Relaxed surfaces of Sr2BiAlS5 (Pnma)

Miller indices refer to the conventional cell with roughly a = 11.8 Å, b = 8.6 Å, c = 8.5 Å. A slab's termination, or an adsorbate's site, needn't be the most stable one. Unless it was free, the lattice is the bulk crystal's, which may come from another functional.

A (011) slab (8 Al, 8 Bi, 40 S and 16 Sr atoms), relaxed in r2SCAN+rVV10:
72
Lattice="11.8426 0 0 0 12.231 0 0 0 26.2988" pbc="T T F"
S 3.339 3.546 7.85
S 2.582 9.662 7.85
Sr 3.858 0.489 8.076
Sr 2.063 6.605 8.076
S 0.782 0.796 8.287
Bi 5.69 4.327 8.276
S 5.139 6.911 8.287
Bi 0.231 10.442 8.276
S 0.075 4.268 8.46
S 5.847 10.383 8.46
S 6.694 1.663 9.212
S 11.07 7.778 9.212
S 8.429 5.32 9.488
Al 10.606 5.607 9.542
S 9.335 11.435 9.488
Al 7.158 11.723 9.542
Sr 9.81 2.289 9.651
Sr 7.954 8.404 9.651
Al 1.151 0.437 10.47
Al 4.771 6.552 10.47
Sr 2.086 3.753 10.754
S 5.259 4.388 10.84
Sr 3.835 9.869 10.754
S 0.662 10.504 10.84
S 3.316 0.698 10.942
S 2.606 6.814 10.942
S 11.824 1.696 11.831
S 11.097 5.275 11.785
S 5.94 7.811 11.831
S 6.667 11.39 11.785
Bi 6.146 1.736 11.897
Bi 11.618 7.851 11.897
Sr 8.022 5.454 12.428
Sr 9.742 11.569 12.428
S 8.549 2.352 12.495
S 9.215 8.468 12.495
S 2.627 3.763 13.804
S 3.294 9.879 13.804
Sr 2.101 0.662 13.871
Sr 3.82 6.777 13.871
Bi 0.225 4.38 14.402
Bi 5.696 10.495 14.402
S 5.176 0.841 14.514
S 5.903 4.42 14.468
S 0.746 6.956 14.514
S 0.019 10.535 14.468
S 9.237 5.417 15.357
S 8.527 11.533 15.357
S 11.18 1.728 15.458
Sr 8.007 2.362 15.545
S 6.584 7.843 15.458
Sr 9.757 8.478 15.545
Al 7.072 5.679 15.829
Al 10.692 11.794 15.829
Sr 3.889 3.827 16.647
Sr 2.032 9.942 16.647
Al 4.684 0.508 16.757
S 2.508 0.796 16.81
Al 1.237 6.624 16.757
S 3.413 6.911 16.81
S 0.773 4.453 17.087
S 5.148 10.568 17.087
S 5.996 1.848 17.839
S 11.768 7.963 17.839
Bi 11.612 1.789 18.023
S 6.703 5.32 18.012
Bi 6.152 7.904 18.023
S 11.061 11.435 18.012
Sr 9.779 5.626 18.222
Sr 7.985 11.742 18.222
S 9.261 2.569 18.449
S 8.503 8.685 18.449

A (100) slab (4 Al, 4 Bi, 20 S and 8 Sr atoms), relaxed in r2SCAN+rVV10:
36
Lattice="8.6341 0 0 0 8.6632 0 0 0 27.3096" pbc="T T F"
S 6.476 4.93 7.999
Bi 6.476 8.421 8.045
S 4.684 1.557 8.404
S 8.267 1.557 8.404
Al 6.476 2.895 8.805
Sr 4.406 5.362 10.121
Sr 8.545 5.362 10.121
S 2.159 7.474 10.224
S 6.476 7.646 10.472
S 2.159 3.299 10.879
S 6.476 3.235 11.089
Sr 4.374 1.049 11.456
Sr 8.577 1.049 11.456
Al 2.159 7.195 12.416
S 0.385 5.928 13.033
S 3.932 5.928 13.033
Bi 2.159 3.976 13.377
S 2.159 0.394 13.537
S 6.476 8.269 13.773
Bi 6.476 4.687 13.932
S 4.702 2.735 14.276
S 8.249 2.735 14.276
Al 6.476 1.468 14.894
Sr 0.057 7.614 15.854
Sr 4.26 7.614 15.854
S 2.159 5.429 16.22
S 6.476 5.364 16.431
S 2.159 1.017 16.837
S 6.476 1.189 17.086
Sr 0.089 3.301 17.188
Sr 4.228 3.301 17.188
Al 2.159 5.769 18.504
S 0.367 7.106 18.905
S 3.95 7.106 18.905
Bi 2.159 0.242 19.264
S 2.159 3.733 19.311

A (210) slab (12 Al, 12 Bi, 60 S and 24 Sr atoms), relaxed in r2SCAN+rVV10:
108
Lattice="8.6632 0 0 0 20.9389 0 0 0 28.7157" pbc="T T F"
S 5.812 10.073 7.714
S 7.183 20.542 7.714
Sr 5.261 4.576 8.046
Sr 7.733 15.046 8.046
S 3.39 7.106 8.065
S 0.942 17.575 8.065
S 3.949 1.637 8.161
S 0.383 12.107 8.161
Bi 0.401 1.344 8.296
Bi 3.93 11.813 8.296
S 7.425 6.67 8.571
S 5.57 17.139 8.571
Al 5.825 0.849 8.974
Sr 0.996 8.844 8.972
Al 7.17 11.319 8.974
Sr 3.335 19.314 8.972
S 1.565 4.03 9.153
S 2.767 14.499 9.153
S 7.155 2.626 9.522
S 5.839 13.096 9.522
Al 2.796 5.808 9.727
Al 1.536 16.277 9.727
Sr 5.333 8.202 10.187
Sr 7.662 18.671 10.187
S 1.144 0.134 10.37
S 3.188 10.604 10.37
Bi 8.278 5.207 10.491
Bi 4.717 15.676 10.491
S 4.592 5.087 10.812
S 8.403 15.556 10.812
S 7.601 10.237 10.904
S 5.394 20.706 10.904
Sr 3.292 2.247 11.194
S 1.521 6.942 11.191
Sr 1.039 12.716 11.194
S 2.811 17.411 11.191
Sr 7.631 1.113 12.592
Sr 5.364 11.582 12.592
S 7.111 6.82 12.738
S 5.884 17.289 12.738
S 1 3.643 12.85
S 3.331 14.112 12.85
S 4.007 8.749 13.075
S 0.325 19.219 13.075
Bi 0.364 8.591 13.32
Bi 3.968 19.061 13.32
S 5.524 3.234 13.411
S 7.471 13.703 13.411
Sr 3.299 5.648 13.621
Sr 1.033 16.118 13.621
S 2.763 0.718 13.969
S 1.568 11.187 13.969
Al 5.806 8.038 14.079
Al 7.189 18.507 14.079
Al 1.474 2.431 14.637
Al 2.858 12.901 14.637
S 7.095 9.752 14.747
S 5.9 20.221 14.747
Sr 7.63 4.821 15.095
Sr 5.364 15.291 15.095
S 1.192 7.236 15.305
S 3.14 17.705 15.305
Bi 4.695 1.878 15.396
Bi 8.3 12.348 15.396
S 8.338 1.72 15.641
S 4.656 12.19 15.641
S 5.332 6.827 15.865
S 7.663 17.296 15.865
S 2.779 3.65 15.977
S 1.552 14.119 15.977
Sr 3.299 9.356 16.124
Sr 1.033 19.826 16.124
S 5.853 3.528 17.524
Sr 7.624 8.223 17.522
S 7.142 13.997 17.524
Sr 5.371 18.692 17.522
S 3.269 0.233 17.812
S 1.063 10.702 17.812
S 0.26 5.383 17.903
S 4.071 15.852 17.903
Bi 3.946 5.263 18.225
Bi 0.386 15.732 18.225
S 5.476 10.335 18.345
S 7.519 20.804 18.345
Sr 1.001 2.268 18.529
Sr 3.33 12.737 18.529
Al 7.127 4.661 18.989
Al 5.867 15.131 18.989
S 2.824 7.843 19.194
S 1.508 18.312 19.194
S 5.896 6.439 19.563
S 7.099 16.909 19.563
Sr 5.328 1.625 19.743
Al 1.493 9.62 19.742
Sr 7.667 12.095 19.743
Al 2.839 20.09 19.742
S 3.094 3.8 20.145
S 1.238 14.269 20.145
Bi 4.733 9.126 20.419
Bi 8.262 19.595 20.419
S 8.28 8.832 20.554
S 4.715 19.301 20.554
S 7.721 3.364 20.651
Sr 0.93 5.893 20.669
S 5.274 13.833 20.651
Sr 3.402 16.362 20.669
S 1.48 0.396 21.002
S 2.852 10.866 21.002

A (010) slab (8 Al, 8 Bi, 40 S and 16 Sr atoms), relaxed in r2SCAN+rVV10:
72
Lattice="8.6632 0 0 0 11.8426 0 0 0 32.493" pbc="T T F"
S 7.079 5.233 7.834
S 5.916 11.155 7.834
Sr 7.673 2.139 8.212
Sr 5.322 8.06 8.212
Al 5.782 4.795 9.639
Al 7.213 10.716 9.639
Bi 0.384 5.768 9.716
Bi 3.947 11.689 9.716
S 0.324 0.126 9.853
S 1.069 3.352 9.922
S 4.008 6.047 9.853
S 3.262 9.274 9.922
S 5.465 2.632 9.971
S 7.529 8.554 9.971
S 7.131 5.368 11.415
S 5.864 11.29 11.415
Sr 7.67 2.191 11.985
Sr 3.328 3.875 11.973
Sr 5.324 8.112 11.985
Sr 1.004 9.796 11.973
S 2.845 0.765 12.287
S 1.486 6.686 12.287
Bi 4.776 0.22 14.063
Al 1.536 1.184 14.068
S 5.544 2.652 14.148
S 1.087 3.354 14.098
S 4.618 5.898 14.083
Bi 8.219 6.142 14.063
Al 2.796 7.106 14.068
S 7.451 8.573 14.148
S 3.244 9.276 14.098
S 8.376 11.819 14.083
S 2.827 0.728 15.833
S 1.504 6.65 15.833
Sr 3.358 3.83 16.139
Sr 0.974 9.752 16.139
Sr 7.69 2.091 16.354
Sr 5.305 8.012 16.354
S 7.159 5.193 16.66
S 5.836 11.114 16.66
S 1.212 3.27 18.345
S 3.119 9.191 18.345
S 0.287 0.023 18.41
S 5.419 2.567 18.395
Al 5.867 4.737 18.425
Bi 0.445 5.701 18.43
S 4.045 5.945 18.41
S 7.576 8.488 18.395
Al 7.128 10.658 18.425
Bi 3.887 11.622 18.43
S 7.177 5.156 20.206
S 5.818 11.078 20.206
Sr 7.659 2.046 20.52
Sr 3.339 3.731 20.508
Sr 5.335 7.968 20.52
Sr 0.993 9.652 20.508
S 2.799 0.553 21.078
S 1.532 6.474 21.078
S 1.134 3.289 22.522
S 3.198 9.21 22.522
S 5.401 2.569 22.571
S 4.656 5.795 22.64
S 7.594 8.49 22.571
S 8.339 11.716 22.64
Bi 4.716 0.154 22.777
Bi 8.279 6.075 22.777
Al 1.451 1.126 22.854
Al 2.881 7.048 22.854
Sr 3.342 3.783 24.281
Sr 0.99 9.704 24.281
S 2.747 0.688 24.659
S 1.584 6.609 24.659
